Relaxed structures from a DFT study of atomic Br adsorbed on Mo(110) precovered with 6.2 I per nm²

They can include metastable forms and reference structures, such as a clean host or a free molecule. Learned potentials proposed many of the starting structures, and made any amorphous part.

A slab (BrI7Mo64), relaxed in rev-vdW-DF2 with the first 32 atoms held:
72
Lattice="10.9074 0 0 -3.6358 10.2836 0 0 0 22.5" pbc="T T F"
Mo 0 0 6
Mo 2.727 0 6
Mo 5.454 0 6
Mo 8.181 0 6
Mo -0.909 2.571 6
Mo 1.818 2.571 6
Mo 4.545 2.571 6
Mo 7.272 2.571 6
Mo -1.818 5.142 6
Mo 0.909 5.142 6
Mo 3.636 5.142 6
Mo 6.363 5.142 6
Mo -2.727 7.713 6
Mo 0 7.713 6
Mo 2.727 7.713 6
Mo 5.454 7.713 6
Mo 0.909 1.285 8.226
Mo 3.636 1.285 8.226
Mo 6.363 1.285 8.226
Mo 9.089 1.285 8.226
Mo 0 3.856 8.226
Mo 2.727 3.856 8.226
Mo 5.454 3.856 8.226
Mo 8.181 3.856 8.226
Mo -0.909 6.427 8.226
Mo 1.818 6.427 8.226
Mo 4.545 6.427 8.226
Mo 7.272 6.427 8.226
Mo -1.818 8.998 8.226
Mo 0.909 8.998 8.226
Mo 3.636 8.998 8.226
Mo 6.363 8.998 8.226
Mo 2.741 7.702 10.447
Mo 0 0 10.468
Mo 5.453 0.002 10.468
Mo 8.164 0.011 10.452
Mo -0.894 2.56 10.454
Mo 1.818 2.571 10.468
Mo 4.53 2.582 10.456
Mo 7.271 2.57 10.469
Mo -1.818 5.142 10.469
Mo 3.638 5.144 10.468
Mo 6.382 5.128 10.453
Mo 0.893 5.154 10.452
Mo -0.002 7.712 10.468
Mo 5.453 7.709 10.469
Mo 8.165 7.723 10.456
Mo -0.894 10.273 10.456
Mo 0.969 1.243 12.547
Mo 6.307 1.324 12.549
Mo 8.242 3.813 12.546
Mo 2.665 3.901 12.541
Mo 4.612 6.38 12.543
Mo -0.964 6.467 12.549
Mo 0.964 8.959 12.541
Mo 6.3 9.041 12.541
Mo 1.82 6.434 12.745
Mo 3.63 8.993 12.744
Mo 3.636 1.289 12.758
Mo 9.088 1.282 12.752
Mo 0.002 3.858 12.752
Mo 5.456 3.858 12.757
Mo 7.27 6.424 12.757
Mo -1.822 8.997 12.758
Br 3.551 7.129 14.78
I 7.333 0.535 14.991
I -0.076 1.982 14.987
I 3.699 3.196 14.99
I 7.222 4.534 14.994
I 0.122 5.763 14.991
I 7.309 8.301 14.991
I -0.073 9.692 14.985
